Relaxed structures from a DFT study of interstitial F in amorphous In2O3

They can include metastable forms and reference structures, such as a clean host or a free molecule. Learned potentials proposed many of the starting structures, and made any amorphous part.

A periodic cell (FIn72O108, charge -1), relaxed in r2SCAN:
181
Lattice="13.5936 0 0 0 13.5936 0 0 0 13.5936" pbc="T T T"
In 10.775 8.897 0.224
O 3.475 11.533 0.235
O 3.666 2.796 0.303
O 0.123 12.393 0.331
In 11.645 12.964 0.348
In 7.239 10.104 0.54
O 8.306 11.785 0.458
O 12.763 4.697 0.665
O 1.172 6.719 0.663
In 5.688 7.21 0.762
O 4.029 8.524 0.762
O 12.07 1.429 0.935
O 9.645 0.285 0.961
In 7.974 4.718 1.02
O 11.864 7.196 1.085
O 5.681 0.533 1.242
In 4.701 4.351 1.291
O 13.505 9.679 1.442
In 2.38 9.861 1.543
O 2.561 0.189 1.622
In 0.441 0.857 1.604
In 1.154 4.737 1.569
In 10.948 5.368 1.596
O 7.01 8.482 1.809
O 1.227 2.766 1.909
In 4.396 12.493 1.878
In 10.104 2.015 1.978
O 6.247 5.586 2.085
O 9.142 6.257 2.119
O 10.26 9.516 2.146
O 8.165 2.868 2.162
In 0.022 7.645 2.227
O 5.966 10.956 2.186
O 3.088 5.215 2.258
In 9.178 12.163 2.276
O 11.303 12.185 2.424
In 3.126 2.021 2.458
O 11.048 3.666 2.721
In 6.618 1.614 2.869
In 12.119 10.26 2.913
O 4.955 2.887 2.97
In 8.879 8.123 2.983
O 3.151 11.066 3.014
O 1.853 8.456 3.117
O 0.633 5.872 3.341
O 7.958 13.588 3.354
In 5.698 9.156 3.461
O 0.008 0.573 3.551
O 8.391 10.826 3.734
In 2.767 6.623 3.824
O 4.689 7.366 3.833
O 4.89 13.221 3.846
O 10.527 1.313 4.046
O 12.715 8.424 3.955
In 6.625 12.035 4.021
In 6.346 6.027 4.133
In 11.93 13.217 4.201
O 2.504 2.355 4.419
O 7.273 7.973 4.391
F 11.515 5.634 4.467
O 13.233 11.134 4.478
In 11.121 3.372 4.722
O 9.933 8.512 4.871
In 0.936 9.204 4.92
In 3.574 11.849 4.915
O 5.408 10.513 5.016
O 8.176 5.56 5.104
In 8.929 0.504 5.249
In 0.463 4.956 5.19
In 0.824 1.472 5.269
O 7.269 1.862 5.336
O 2.597 5.032 5.338
O 13.092 3.18 5.37
O 5.68 4.514 5.393
O 10.341 12.414 5.371
In 4.031 3.274 5.462
In 9.435 10.497 5.528
In 11.669 7.525 5.577
O 2.036 13.207 5.598
O 1.937 7.513 5.895
O 2.132 10.532 6.04
O 7.234 12.589 6.027
O 12.799 0.052 6.115
In 7.614 3.84 6.088
O 9.763 3.35 6.218
In 8.486 7.36 6.158
In 0.494 11.935 6.251
O 4.498 1.471 6.406
O 13.047 6.122 6.591
O 13.005 9.032 6.601
O 7.94 9.484 6.752
In 6.27 0.685 6.883
In 6.234 10.884 6.997
O 4.403 12.118 6.983
O 10.374 6.916 7.141
In 3.139 5.892 7.191
O 9.347 0.544 7.326
O 1.454 1.755 7.301
In 3.032 0.303 7.351
O 10.418 10.553 7.407
O 3.885 4.012 7.537
In 11.269 13.098 7.465
In 0.633 7.653 7.63
O 7.456 6.787 7.879
In 3.176 10.482 7.949
O 13.02 11.682 8.054
In 9.777 2.594 8.161
O 7.712 3.536 8.207
In 11.703 5.605 8.195
O 5.079 9.619 8.213
O 11.646 1.593 8.382
In 12.108 9.809 8.417
O 4.15 6.948 8.605
In 8.872 9.785 8.628
In 0.068 2.193 8.707
O 1.619 6.129 8.717
O 7.481 11.428 8.726
O 2.248 12.283 8.674
O 1.768 9.135 8.754
O 6.781 0.738 8.88
O 13.13 4.19 8.927
In 5.959 7.815 8.926
O 12.468 7.68 8.98
O 3.912 0.957 9.125
O 10.198 4.514 9.166
In 8.547 13.22 9.19
In 3.909 2.994 9.253
In 8.191 5.403 9.268
O 10.633 12.66 9.437
In 2.633 7.64 9.919
In 0.479 12.286 9.891
O 9.246 1.537 10.011
O 7.475 8.989 10.014
O 10.508 9.554 9.985
O 13.439 0.662 10.16
In 7.238 2.321 10.248
O 2.073 3.188 10.22
In 0.766 4.932 10.42
In 3.593 13.052 10.434
In 11.32 1.008 10.493
O 6.562 6.429 10.455
In 11.298 7.656 10.701
In 6.72 10.873 10.714
O 5.321 3.248 10.788
O 9.486 6.62 10.807
O 4.729 11.392 10.768
O 12.849 10.911 10.854
O 8.064 4.133 11.039
O 8.475 12 11.141
In 10.719 11.361 11.182
O 12.113 5.712 11.273
O 1.41 6.707 11.449
O 3.864 8.282 11.402
O 1.962 12.091 11.389
In 10.211 4.484 11.484
O 11.502 2.795 11.592
In 7.894 7.692 11.703
In 6.084 4.947 11.891
O 7.056 1.028 12.001
O 3.629 0.765 12.135
O 10.702 13.348 12.094
In 2.342 2.579 12.261
O 0.9 4.132 12.448
O 12.322 8.407 12.366
In 3.962 10.129 12.354
O 6.129 9.742 12.452
In 8.564 13.43 12.759
In 13.177 6.431 12.911
In 13.501 10.343 12.864
O 0.853 1.335 13.047
In 2.809 7.288 13.02
O 8.878 8.964 13.014
In 5.394 1.676 13.108
In 12.86 2.877 13.131
O 1.838 9.463 13.088
O 4.426 5.839 13.195
O 7.207 6.34 13.168
O 11.35 10.892 13.205
In 2.07 13.082 13.198
O 6.31 3.633 13.584
O 9.829 4.443 13.59

A periodic cell (FIn72O108, charge -1), relaxed in HSE06:
181
Lattice="13.5936 0 0 0 13.5936 0 0 0 13.5936" pbc="T T T"
O 3.515 11.531 0.219
O 3.677 2.823 0.292
In 10.857 8.91 0.265
O 0.124 12.4 0.371
In 11.638 12.947 0.358
In 7.33 10.068 0.55
O 8.258 11.822 0.483
O 1.155 6.678 0.644
O 12.786 4.639 0.686
O 4.074 8.534 0.703
In 5.708 7.208 0.766
O 12.082 1.404 0.939
O 9.646 0.291 0.967
In 7.97 4.717 1.009
O 11.844 7.109 1.05
O 5.671 0.532 1.186
In 4.676 4.382 1.292
O 13.112 9.591 1.355
In 2.541 9.838 1.542
O 2.572 0.191 1.611
In 0.449 0.855 1.612
In 1.139 4.738 1.647
In 10.944 5.314 1.577
O 7.019 8.472 1.815
O 1.264 2.757 1.899
In 4.424 12.489 1.863
In 10.126 1.998 1.994
O 8.192 2.86 2.11
O 6.235 5.592 2.094
O 9.139 6.178 2.149
In 13.574 7.66 2.174
O 10.164 9.463 2.154
O 5.982 10.948 2.2
O 3.079 5.237 2.306
In 9.126 12.218 2.29
In 3.148 2.01 2.448
O 11.243 12.176 2.449
In 6.632 1.629 2.733
O 11.05 3.643 2.736
O 4.977 2.869 2.913
In 8.871 8.032 2.985
O 1.789 8.498 3.024
In 11.982 10.229 2.962
O 3.157 11.088 3.005
O 7.91 0.048 3.372
O 0.634 5.896 3.368
In 5.75 9.172 3.484
O 13.584 0.57 3.555
O 4.672 7.405 3.817
O 8.369 10.915 3.767
O 4.851 13.207 3.822
In 2.74 6.677 3.86
O 12.67 8.401 3.925
In 6.591 12.072 4.05
O 10.518 1.306 4.059
In 6.3 6.033 4.143
In 11.911 13.211 4.204
O 2.534 2.357 4.412
O 7.272 7.963 4.392
F 11.498 5.622 4.469
O 13.174 11.112 4.473
In 11.155 3.359 4.732
O 9.913 8.517 4.874
In 0.871 9.228 4.851
In 3.554 11.847 4.904
O 5.412 10.522 5.022
O 8.124 5.592 5.128
In 0.85 1.463 5.243
In 0.497 4.977 5.218
In 8.914 0.517 5.262
O 13.136 3.189 5.343
O 7.308 1.894 5.442
O 5.666 4.496 5.381
O 2.618 5.044 5.435
O 10.317 12.424 5.383
In 4.049 3.232 5.493
In 9.401 10.5 5.524
In 11.651 7.499 5.559
O 2.013 13.192 5.605
O 1.835 7.541 5.74
O 2.083 10.526 5.999
O 12.778 0.028 6.12
In 7.628 3.871 6.103
O 7.175 12.621 6.055
O 9.792 3.376 6.21
In 8.484 7.374 6.174
In 0.465 11.923 6.242
O 4.493 1.404 6.391
O 13.036 6.102 6.596
O 12.977 8.992 6.57
O 7.928 9.502 6.767
In 6.296 0.745 6.927
In 6.211 10.896 7.01
O 4.343 12.062 6.966
O 10.378 6.912 7.128
O 9.337 0.543 7.332
O 1.445 1.733 7.283
In 3.211 5.756 7.301
In 3.02 0.268 7.357
O 10.394 10.561 7.386
In 11.242 13.081 7.455
O 3.991 3.912 7.589
In 0.659 7.634 7.551
O 7.464 6.809 7.895
In 3.149 10.463 7.898
In 9.767 2.616 8.144
O 13.013 11.635 8.055
O 7.748 3.587 8.209
In 11.723 5.627 8.216
O 5.064 9.612 8.21
In 12.077 9.767 8.336
O 11.609 1.595 8.353
In -0.001 2.173 8.608
O 4.168 6.936 8.63
In 8.867 9.824 8.633
O 1.634 6.124 8.672
O 1.787 9.082 8.681
O 7.474 11.452 8.736
O 2.241 12.25 8.682
O 6.803 0.793 8.912
O 13.167 4.175 8.928
In 5.974 7.83 8.93
O 12.478 7.67 8.965
O 3.917 0.9 9.12
O 10.226 4.529 9.159
In 8.547 13.241 9.194
In 4.003 2.917 9.318
In 8.225 5.438 9.277
O 10.628 12.674 9.429
In 2.623 7.64 9.902
O 10.542 9.585 9.949
In 0.477 12.293 9.888
O 9.269 1.553 9.993
O 7.49 9.012 10.016
O 13.422 0.672 10.09
In 7.306 2.344 10.298
O 2.24 3.269 10.295
In 0.833 4.895 10.394
In 11.322 1.018 10.484
O 6.576 6.456 10.47
In 3.601 13.031 10.46
In 11.317 7.683 10.699
In 6.756 10.887 10.734
O 5.4 3.236 10.826
O 9.496 6.665 10.766
O 4.784 11.422 10.838
O 12.879 10.98 10.938
O 8.101 4.172 11.039
O 8.489 12.021 11.139
In 10.757 11.383 11.168
O 12.079 5.725 11.275
O 1.442 6.673 11.418
O 3.782 8.334 11.412
O 1.957 12.142 11.391
In 10.236 4.496 11.479
O 11.486 2.784 11.603
In 7.93 7.71 11.709
In 6.108 4.974 11.898
O 7.107 1.066 12.039
O 3.639 0.784 12.13
O 10.712 13.37 12.094
In 2.335 2.594 12.295
O 0.834 4.101 12.382
O 12.333 8.39 12.359
In 4.063 10.118 12.389
O 6.201 9.729 12.465
In 8.586 13.427 12.76
In 13.165 6.369 12.903
In 13.476 10.355 12.913
In 2.785 7.296 13.015
O 8.937 8.934 13.038
O 0.862 1.331 13.055
In 5.394 1.705 13.07
In 12.855 2.85 13.123
O 4.427 5.871 13.206
O 7.216 6.359 13.167
O 1.784 9.465 13.214
O 11.297 10.923 13.187
In 2.073 13.078 13.209
O 6.3 3.665 13.588
O 9.82 4.457 13.57
